Relaxed crystal structures

LiH2PO2 (C2/m), relaxed in r2SCAN+D4:
{"group": "C2/m", "cell": {"a": 9.405, "b": 5.251, "c": 6.349, "beta": 109.97}, "sites": [["Li", "4g", 0, 0.2498, 0], ["P", "4i", 0.3128, 0, 0.2812], ["H", "8j", 0.3526, 0.2109, 0.4274], ["O", "4i", 0.1436, 0, 0.1662], ["O", "4i", 0.4128, 0, 0.1393]]}

Li3(OH)2I (Pmmn), relaxed in r2SCAN+D4:
{"group": "Pmmn", "origin": 2, "cell": {"a": 10.945, "b": 3.956, "c": 5.346}, "sites": [["Li", "2a", 0.25, 0.25, 0.0622], ["Li", "4f", 0.5704, 0.25, 1.0202], ["I", "2b", 0.25, 0.75, 0.4126], ["O", "4f", 0.4049, 0.25, 0.9089], ["H", "4f", 0.3899, 0.25, 0.7311]]}

LiI·H2O (Pmma), relaxed in r2SCAN+D4:
{"group": "Pmma", "cell": {"a": 6.304, "b": 4.329, "c": 5.607}, "sites": [["Li", "2b", 0, 0.5, 0], ["O", "2f", 0.25, 0.5, 0.2334], ["I", "2e", 0.25, 0, 0.743], ["H", "4k", 0.25, 0.3237, 0.342]]}

Li3Au(OH)2 (Pmmn), relaxed in r2SCAN+D4:
{"group": "Pmmn", "origin": 2, "cell": {"a": 11.405, "b": 3.569, "c": 4.683}, "sites": [["Li", "2a", 0.25, 0.25, -0.0153], ["Li", "4f", 0.5726, 0.25, 0.9884], ["Au", "2b", 0.25, 0.75, 0.3964], ["O", "4f", 0.4113, 0.25, 0.8591], ["H", "4f", 0.3997, 0.25, 0.6546]]}

Li3H(OH)2 (P21/m), relaxed in r2SCAN+D4:
{"group": "P2_1/m", "cell": {"a": 10.723, "b": 3.507, "c": 4.079, "beta": 93.96}, "sites": [["Li", "2e", 0.083, 0.25, -0.088], ["Li", "2e", 0.7455, 0.25, 0.0395], ["Li", "2e", 0.4176, 0.25, -0.0115], ["H", "2e", 0.907, 0.25, 0.8618], ["O", "2e", 0.2507, 0.25, 0.7699], ["O", "2e", 0.5809, 0.25, 0.8092], ["H", "2e", 0.2414, 0.25, 0.534], ["H", "2e", 0.5808, 0.25, 0.574]]}

Li3(OH)2I (Cmcm), relaxed in r2SCAN+D4:
{"group": "Cmcm", "cell": {"a": 3.894, "b": 11.865, "c": 11.016}, "sites": [["Li", "4c", 0, 0.2766, 0.25], ["Li", "8f", 0, 0.7492, 0.0709], ["I", "4c", 0, 0.9343, 0.25], ["O", "8f", 0, 0.2068, 0.096], ["H", "8f", 0, 0.1264, 0.1096]]}

Li4(OH)2Se (C2/m), relaxed in r2SCAN+D4:
{"group": "C2/m", "cell": {"a": 13.634, "b": 3.882, "c": 5.711, "beta": 127.68}, "sites": [["Se", "2a", 0, 0, 0], ["Li", "4i", 0.6306, 0, 0.2322], ["Li", "4i", 0.2089, 0, 0.0636], ["O", "4i", 0.7676, 0, 0.2343], ["H", "4i", 0.8485, 0, 0.4266]]}

LiCH3S (P21/m), relaxed in r2SCAN+D4:
{"group": "P2_1/m", "cell": {"a": 4.294, "b": 4.314, "c": 8.642, "beta": 91.07}, "sites": [["Li", "2e", 0.7409, 0.25, -0.001], ["S", "2e", 0.2454, 0.25, 0.1327], ["C", "2e", 0.2892, 0.25, 0.3427], ["H", "2e", 0.535, 0.25, 0.3756], ["H", "4f", 0.18, 0.4554, 0.3908]]}

Li3(OH)2I (Pmmn), relaxed in r2SCAN+rVV10:
{"group": "Pmmn", "origin": 2, "cell": {"a": 10.919, "b": 3.956, "c": 5.289}, "sites": [["Li", "2a", 0.25, 0.25, 0.0553], ["Li", "4f", 0.57, 0.25, 0.0258], ["I", "2b", 0.25, 0.75, 0.41], ["O", "4f", 0.4059, 0.25, 0.9036], ["H", "4f", 0.392, 0.25, 0.7234]]}
